Relaxed crystal structures

Pb2FeReO6 (I4/mmm), relaxed in r2SCAN+U:
{"group": "I4/mmm", "cell": {"a": 5.678, "c": 7.926}, "sites": [["Pb", "4d", 0, 0.5, 0.25], ["Fe", "2a", 0, 0, 0], ["Re", "2b", 0, 0, 0.5], ["O", "4e", 0, 0, 0.2566], ["O", "8h", 0.2626, 0.2626, 0]]}

Pb2FeReO6 (Imma), relaxed in r2SCAN+U:
{"group": "Imma", "cell": {"a": 7.387, "b": 7.231, "c": 10.377}, "sites": [["Fe", "4a", 0, 0, 0], ["Re", "4c", 0.25, 0.25, 0.25], ["Pb", "4b", 0, 0, 0.5], ["Pb", "4d", 0.25, 0.25, 0.75], ["O", "4e", 0, 0.25, 0.9257], ["O", "4e", 0, 0.25, 0.3043], ["O", "16j", 0.2061, 0.0647, 0.1261]]}

Pb2FeReO6 (P4/mmm), relaxed in r2SCAN+U:
{"group": "P4/mmm", "cell": {"a": 5.626, "c": 3.962}, "sites": [["Fe", "1a", 0, 0, 0], ["Re", "1c", 0.5, 0.5, 0], ["Pb", "2e", 0, 0.5, 0.5], ["O", "1b", 0, 0, 0.5], ["O", "1d", 0.5, 0.5, 0.5], ["O", "4j", 0.2572, 0.2572, 0]]}

BaFeSi2O6 (I4/m), relaxed in r2SCAN+U:
{"group": "I4/m", "cell": {"a": 7.205, "c": 11.025}, "sites": [["Ba", "4d", 0, 0.5, 0.25], ["Fe", "4e", 0, 0, 0.1312], ["Si", "8h", 0.2909, 0.2627, 0], ["O", "8h", 0.5168, 0.2379, 0], ["O", "16i", 0.2161, 0.1734, 0.1243]]}

BaFeSi2O6 (P4/m), relaxed in r2SCAN+U:
{"group": "P4/m", "cell": {"a": 7.191, "c": 5.696}, "sites": [["Ba", "2f", 0, 0.5, 0.5], ["Fe", "2g", 0, 0, 0.2507], ["Si", "4j", 0.2872, 0.2668, 0], ["O", "4j", 0.5121, 0.2376, 0], ["O", "8l", 0.2114, 0.1814, 0.2425]]}

BaFeSi2O6 (P-1), relaxed in r2SCAN+U:
{"group": "P-1", "cell": {"a": 7.179, "b": 7.203, "c": 5.697, "alpha": 92.55, "beta": 89.49, "gamma": 90.01}, "sites": [["Ba", "1g", 0, 0.5, 0.5], ["Ba", "1f", 0.5, 0, 0.5], ["Fe", "2i", 0.0023, 0.0072, 0.2515], ["Si", "2i", 0.2882, 0.266, 0.008], ["Si", "2i", 0.7356, 0.2892, 0.9851], ["O", "2i", 0.5139, 0.2412, 0.9932], ["O", "2i", 0.7655, 0.5138, 0.9812], ["O", "2i", 0.2188, 0.1849, 0.2523], ["O", "2i", 0.2084, 0.1729, 0.768], ["O", "2i", 0.8272, 0.2216, 0.2227], ["O", "2i", 0.8155, 0.2043, 0.7382]]}

RaFeSi2O6 (P4/mmm), relaxed in r2SCAN+U:
{"group": "P4/mmm", "cell": {"a": 7.229, "c": 5.756}, "sites": [["Ra", "2e", 0, 0.5, 0.5], ["Fe", "2g", 0, 0, 0.248], ["Si", "4j", 0.2774, 0.2774, 0], ["O", "4n", 0.239, 0.5, 0], ["O", "8r", 0.1963, 0.1963, 0.2393]]}

Pb2FeTaO6 (C2/m), relaxed in r2SCAN+U:
{"group": "I2/m", "cell": {"a": 12.912, "b": 3.817, "c": 12.747, "beta": 91.04}, "sites": [["Pb", "4i", 0.1703, 0, 0.1543], ["Pb", "4i", 0.8641, 0, 0.1718], ["Fe", "4i", 0.461, 0, 0.1531], ["Ta", "4i", 0.8634, 0, 0.4679], ["O", "4i", 0.6039, 0, 0.0214], ["O", "4i", 0.9753, 0, 0.6027], ["O", "4i", 0.3309, 0, 0.2197], ["O", "4i", 0.8006, 0, 0.3349], ["O", "4i", 0.5476, 0, 0.2703], ["O", "4i", 0.7478, 0, 0.5483]]}

Bi2FeGaO6 (C2/m), relaxed in r2SCAN+U:
{"group": "I2/m", "cell": {"a": 12.499, "b": 3.66, "c": 12.491, "beta": 87.98}, "sites": [["Bi", "4i", 0.1799, 0, 0.1461], ["Bi", "4i", 0.8625, 0, 0.1807], ["Fe", "4i", 0.4678, 0, 0.1335], ["Ga", "4i", 0.8557, 0, 0.459], ["O", "4i", 0.6123, 0, 0.0096], ["O", "4i", 0.0019, 0, 0.6164], ["O", "4i", 0.3296, 0, 0.2174], ["O", "4i", 0.7785, 0, 0.3296], ["O", "4i", 0.5474, 0, 0.2735], ["O", "4i", 0.7299, 0, 0.552]]}

Bi2FeCrO6 (C2/m), relaxed in r2SCAN+U:
{"group": "I2/m", "cell": {"a": 12.116, "b": 3.777, "c": 12.073, "beta": 90.85}, "sites": [["Bi", "4i", 0.1787, 0, 0.1408], ["Bi", "4i", 0.8468, 0, 0.1693], ["Fe", "4i", 0.4748, 0, 0.1404], ["Cr", "4i", 0.8719, 0, 0.4719], ["O", "4i", 0.6121, 0, 0.0242], ["O", "4i", -0.0216, 0, 0.6064], ["O", "4i", 0.3321, 0, 0.2206], ["O", "4i", 0.7842, 0, 0.3305], ["O", "4i", 0.5559, 0, 0.2795], ["O", "4i", 0.731, 0, 0.5502]]}

Bi2FeAlO6 (C2/m), relaxed in r2SCAN+U:
{"group": "I2/m", "cell": {"a": 12.056, "b": 3.678, "c": 12.038, "beta": 91.49}, "sites": [["Bi", "4i", 0.1793, 0, 0.1383], ["Bi", "4i", 0.8437, 0, 0.1656], ["Fe", "4i", 0.4753, 0, 0.1423], ["Al", "4i", 0.8723, 0, 0.4709], ["O", "4i", 0.6135, 0, 0.0265], ["O", "4i", -0.02, 0, 0.6022], ["O", "4i", 0.3325, 0, 0.2229], ["O", "4i", 0.7908, 0, 0.331], ["O", "4i", 0.5543, 0, 0.2846], ["O", "4i", 0.7394, 0, 0.5478]]}

Bi2MnFeO6 (C2/m), relaxed in r2SCAN+U:
{"group": "I2/m", "cell": {"a": 12.334, "b": 3.708, "c": 12.616, "beta": 86.87}, "sites": [["Bi", "4i", 0.1803, 0, 0.1477], ["Bi", "4i", 0.8561, 0, 0.1797], ["Fe", "4i", 0.4743, 0, 0.1381], ["Mn", "4i", 0.8623, 0, 0.47], ["O", "4i", 0.6138, 0, 0.0099], ["O", "4i", 0.9997, 0, 0.6118], ["O", "4i", 0.3309, 0, 0.2175], ["O", "4i", 0.7746, 0, 0.3287], ["O", "4i", 0.5495, 0, 0.271], ["O", "4i", 0.7308, 0, 0.5561]]}

Bi2FeAlO6 (C2/m), relaxed in PBEsol:
{"group": "I2/m", "cell": {"a": 11.966, "b": 3.65, "c": 11.966, "beta": 91.24}, "sites": [["Bi", "4i", 0.1742, 0, 0.1416], ["Bi", "4i", 0.8429, 0, 0.1622], ["Fe", "4i", 0.4772, 0, 0.1426], ["Al", "4i", 0.8704, 0, 0.4718], ["O", "4i", 0.6134, 0, 0.0275], ["O", "4i", 0.9786, 0, 0.6039], ["O", "4i", 0.3326, 0, 0.2217], ["O", "4i", 0.7899, 0, 0.3308], ["O", "4i", 0.5516, 0, 0.2861], ["O", "4i", 0.7344, 0, 0.5461]]}
